Relaxed point defects in Al2VO4 (Imma)

Each is one defect in a periodic cell, named by the atoms that it adds and removes. Nearby atoms may have rearranged, and its site needn't be the most stable one. Unless it was free, the lattice is the bulk crystal's, which may come from another functional.

One O vacancy (Al32O63V16), relaxed in r2SCAN:
111
Lattice="0 -11.1182 0 5.8573 5.5591 8.2118 -5.8602 -16.6772 8.2139" pbc="T T T"
Al -0.001 -9.728 0.94
Al -0.015 -4.169 0.936
O -0.014 -11.206 2.002
O -0.014 -8.251 2.002
O -0.008 -5.634 2.011
O -0.008 -2.704 2.011
O -1.535 -12.505 3.938
O -1.535 -6.951 3.938
O 1.536 -6.946 3.938
O 1.536 -1.393 3.938
V 0.006 -11.117 4.101
V 0.006 -8.34 4.101
V -0.004 -5.556 4.1
V -0.004 -2.782 4.1
O -1.546 -15.288 4.261
O -1.527 -9.728 4.275
O 1.554 -9.728 4.259
O 1.537 -4.169 4.261
Al 2.934 -6.936 5.038
Al 2.934 -1.403 5.038
Al -2.922 -18.07 5.051
Al -2.922 -12.505 5.051
O -2.906 -19.535 6.133
O -2.932 -16.6 6.123
O -2.932 -13.975 6.123
O -2.906 -11.04 6.133
Al 1.532 -9.728 6.129
O 2.969 -8.391 6.122
O 2.92 -5.478 6.124
O 2.92 -2.861 6.124
O 2.969 0.053 6.122
Al -4.38 -20.847 6.167
Al -1.473 -15.288 6.155
O -0.005 -13.971 6.192
O 0.042 -11.033 6.199
Al -1.432 -9.728 6.176
O 0.042 -8.424 6.199
O -0.005 -5.486 6.192
Al 1.458 -4.169 6.151
Al 4.389 -4.169 6.16
Al 0.003 -12.503 7.271
Al 0.003 -6.953 7.271
O -1.405 -15.287 8.047
O 1.373 -4.169 8.044
O -4.47 -20.847 8.057
O -4.468 -15.288 8.053
O -1.31 -9.728 8.066
O 4.463 -4.169 8.054
O 4.425 1.39 8.058
V -2.907 -19.482 8.22
V -2.936 -16.684 8.209
V -2.936 -13.891 8.21
V -2.907 -11.093 8.22
V 2.78 -10.963 8.218
V 2.781 -8.493 8.217
V 2.917 -5.543 8.212
V 2.917 -2.796 8.212
O -4.475 -23.608 8.371
O -4.475 -18.085 8.371
O -1.392 -18.068 8.37
O -1.392 -12.507 8.37
O 1.401 -12.491 8.374
O 1.401 -6.965 8.374
O 4.384 -7.012 8.355
O 4.384 -1.326 8.355
Al 0.181 -9.728 9.129
Al -0.013 -15.287 9.152
O -0.001 -16.75 10.229
O -0.001 -13.825 10.229
O 0.006 -11.212 10.246
O 0.006 -8.245 10.246
Al 4.379 -6.961 10.249
Al 4.379 -1.378 10.249
Al -4.395 -23.618 10.26
O -2.932 -22.313 10.301
O -2.932 -19.38 10.301
Al -4.395 -18.075 10.26
Al -1.458 -18.079 10.262
O -2.931 -16.758 10.296
O -2.931 -13.817 10.296
Al -1.458 -12.496 10.262
Al 1.457 -12.513 10.278
O 2.932 -11.203 10.292
O 2.932 -8.254 10.292
Al 1.457 -6.944 10.278
O 2.921 -5.634 10.3
O 2.921 -2.705 10.3
Al -2.923 -20.847 11.374
Al -2.916 -15.288 11.366
Al 2.915 -9.728 11.367
Al 2.933 -4.169 11.384
O -1.536 -18.067 12.151
O -1.536 -12.508 12.152
O 1.541 -12.511 12.164
O 1.541 -6.946 12.164
V -0.001 -19.452 12.327
V 0.001 -16.677 12.323
V 0.001 -13.898 12.323
V -0.001 -11.123 12.327
O -1.538 -20.847 12.487
O -1.533 -15.287 12.48
O 1.542 -15.287 12.492
O 1.531 -9.728 12.483
O -0.016 -19.529 14.422
O 0.004 -16.593 14.414
Al -1.453 -15.288 14.376
O 0.004 -13.982 14.415
O -0.016 -11.046 14.422
Al 1.456 -9.728 14.375
Al -0.037 -18.053 15.5
Al -0.037 -12.522 15.5
